Relaxed structures: Fd-3m C(100) on Cmc21 Ca3Ti2O7(100)

5 cells of C(100) on 1 of Ca3Ti2O7(100), with [031] along [010]; the film is strained by −3.4% and −4.0% in the plane and +0.8% along its normal. The learned potential PET-MAD placed the film on the substrate, for up to three pairs of terminations. DFT then relaxed up to 6 Å on each side of the interface, with the rest of the substrate held and the rest of the film rigid, and the same atoms of each slab alone.

The interface (C80Ca12H10O28Ti8), relaxed in r2SCAN+rVV10:
138
Lattice="5.3996 0 0 0 5.4357 0 0 0 48" pbc="T T F"
O 3.705 0.065 7.037
O 1.698 2.784 7.037
Ca 1.457 0.459 7.248
Ca 3.951 3.181 7.249
O 5.151 1.801 8.66
O 0.252 4.52 8.661
Ti 4.054 0.261 8.893
Ti 1.35 2.978 8.891
O 2.455 1.294 9.193
O 2.946 4.013 9.194
O 4.432 0.291 10.84
O 0.969 3.008 10.841
Ca 1.363 0.009 10.855
Ca 4.04 2.73 10.856
O 2.491 1.343 12.464
O 2.909 4.061 12.464
Ti 4.052 0.228 12.759
Ti 1.348 2.946 12.759
O 5.189 1.768 12.997
O 0.211 4.486 12.997
Ca 1.393 0.407 14.471
Ca 4.006 3.125 14.471
O 3.713 0.103 14.665
O 1.687 2.821 14.665
O 1.013 0.103 16.698
O 4.387 2.821 16.698
Ca 4.093 0.407 16.893
Ca 1.306 3.125 16.893
O 2.489 1.768 18.367
O 2.911 4.486 18.367
Ti 1.352 0.228 18.605
Ti 4.048 2.946 18.605
O 5.191 1.343 18.899
O 0.209 4.061 18.899
O 1.757 0.305 20.545
Ca 1.272 2.687 20.523
Ca 4.086 0.043 20.558
O 3.589 2.996 20.55
O 0.188 4.027 22.131
O 5.228 1.416 22.204
Ti 4.025 2.942 22.293
Ti 1.35 0.214 22.569
O 2.975 4.434 22.836
O 2.611 1.746 22.897
O 0.863 5.423 24.243
Ca 4.034 0.44 24.407
Ca 1.461 3.168 24.376
O 4.71 2.634 25.208
C 4.884 2.8 26.481
C 3.38 4.748 26.485
C 2.279 1.506 26.641
C 1.944 4.033 26.605
C 1.032 0.87 26.705
C 0.035 1.749 27.341
C 4.276 3.859 27.298
C 3.18 0.548 27.358
C 2.154 2.807 27.417
C 1.141 4.993 27.379
C 4.314 1.136 28.21
C 5.395 4.446 28.215
C 1.065 2.32 28.338
C 3.266 3.272 28.305
C 2.174 0.067 28.387
C 4.859 0.073 29.138
C 1.617 1.178 29.211
C 3.796 2.221 29.173
C 0.52 3.37 29.19
C 2.712 4.398 29.21
C 0.532 0.621 30.079
C 2.707 1.704 30.091
C 4.858 2.791 30.084
C 1.618 3.88 30.095
C 3.789 4.963 30.08
C 3.24 0.618 30.982
C 0.001 1.705 30.982
C 2.161 2.792 30.982
C 4.32 3.879 30.982
C 1.081 4.966 30.982
C 2.161 0.074 31.879
C 4.32 1.161 31.879
C 1.081 2.248 31.879
C 3.24 3.336 31.879
C 0.001 4.423 31.879
C 4.86 0.074 32.776
C 1.621 1.161 32.776
C 3.78 2.248 32.776
C 0.541 3.336 32.776
C 2.7 4.423 32.776
C 0.541 0.618 33.673
C 2.7 1.705 33.673
C 4.86 2.792 33.673
C 1.621 3.879 33.673
C 3.78 4.966 33.673
C 3.24 0.618 34.569
C 0.001 1.705 34.569
C 2.161 2.792 34.569
C 4.32 3.879 34.569
C 1.081 4.966 34.569
C 2.161 0.074 35.466
C 4.32 1.161 35.466
C 1.081 2.248 35.466
C 3.24 3.336 35.466
C 0.001 4.423 35.466
C 4.861 0.074 36.359
C 1.621 1.161 36.359
C 3.781 2.248 36.359
C 0.541 3.336 36.359
C 2.701 4.423 36.359
C 0.541 0.618 37.255
C 2.701 1.705 37.255
C 4.861 2.792 37.255
C 1.621 3.879 37.255
C 3.781 4.966 37.255
C 3.243 0.619 38.146
C 0.003 1.706 38.146
C 2.163 2.793 38.146
C 4.322 3.88 38.146
C 1.083 4.967 38.146
C 2.163 0.077 39.051
C 4.323 1.164 39.051
C 1.084 2.251 39.051
C 3.244 3.338 39.051
C 0.004 4.425 39.051
C 4.736 0.012 39.895
C 1.496 1.099 39.895
C 3.656 2.186 39.895
C 0.416 3.273 39.895
C 2.576 4.361 39.895
H 0.588 0.656 40.127
H 2.748 1.743 40.127
H 4.908 2.83 40.127
H 1.668 3.917 40.127
H 3.828 5.004 40.127
H 5.037 0.15 40.94
H 1.797 1.237 40.94
H 3.957 2.324 40.94
H 0.717 3.411 40.94
H 2.877 4.498 40.94

The strained slab of Fd-3m C(100) alone (C80H10), relaxed in r2SCAN+rVV10:
90
Lattice="5.3996 0 0 0 5.4357 0 0 0 28" pbc="T T F"
C 4.854 2.925 6.722
C 0.933 0.957 6.942
C 2.165 1.571 6.924
C 1.995 4.183 6.933
C 3.227 4.796 6.936
C 3.096 0.663 7.636
C 5.33 1.847 7.578
C 2.081 2.877 7.645
C 4.216 3.903 7.59
C 1.063 5.093 7.639
C 4.238 1.229 8.475
C 5.322 4.528 8.479
C 0.976 2.414 8.588
C 3.184 3.343 8.589
C 2.08 0.159 8.672
C 4.777 0.16 9.402
C 1.529 1.271 9.484
C 3.713 2.297 9.454
C 0.438 3.456 9.455
C 2.627 4.481 9.488
C 0.448 0.708 10.348
C 3.708 5.047 10.349
C 2.621 1.789 10.367
C 4.775 2.875 10.354
C 1.534 3.965 10.367
C 3.157 0.702 11.253
C 5.316 1.789 11.253
C 2.077 2.876 11.253
C 4.237 3.963 11.253
C 0.997 5.051 11.253
C 2.077 0.158 12.15
C 4.237 1.246 12.15
C 0.997 2.333 12.15
C 3.157 3.42 12.15
C 5.316 4.507 12.15
C 4.776 0.158 13.047
C 1.537 1.246 13.047
C 3.696 2.333 13.047
C 0.457 3.42 13.047
C 2.617 4.507 13.047
C 0.457 0.702 13.944
C 2.617 1.789 13.944
C 4.776 2.876 13.944
C 1.537 3.963 13.944
C 3.696 5.051 13.944
C 3.157 0.702 14.84
C 5.316 1.789 14.84
C 2.077 2.876 14.84
C 4.237 3.963 14.84
C 0.997 5.051 14.84
C 2.077 0.158 15.737
C 4.237 1.246 15.737
C 0.997 2.333 15.737
C 3.157 3.42 15.737
C 5.316 4.507 15.737
C 4.777 0.159 16.63
C 1.537 1.246 16.63
C 3.697 2.333 16.63
C 0.457 3.42 16.63
C 2.617 4.507 16.63
C 0.457 0.702 17.526
C 2.617 1.789 17.526
C 4.777 2.877 17.526
C 1.537 3.964 17.526
C 3.697 5.051 17.526
C 3.159 0.703 18.417
C 5.318 1.79 18.417
C 2.079 2.877 18.417
C 4.239 3.964 18.417
C 0.999 5.051 18.417
C 2.08 0.161 19.322
C 4.239 1.248 19.322
C 1 2.335 19.322
C 3.16 3.422 19.322
C 5.319 4.51 19.322
C 4.652 0.096 20.166
C 1.412 1.183 20.166
C 3.572 2.271 20.166
C 0.332 3.358 20.166
C 2.492 4.445 20.166
H 0.504 0.74 20.398
H 2.664 1.827 20.398
H 4.824 2.914 20.398
H 1.584 4.002 20.398
H 3.744 5.089 20.398
H 4.953 0.234 21.211
H 1.713 1.321 21.211
H 3.873 2.408 21.211
H 0.633 3.495 21.211
H 2.793 4.582 21.211
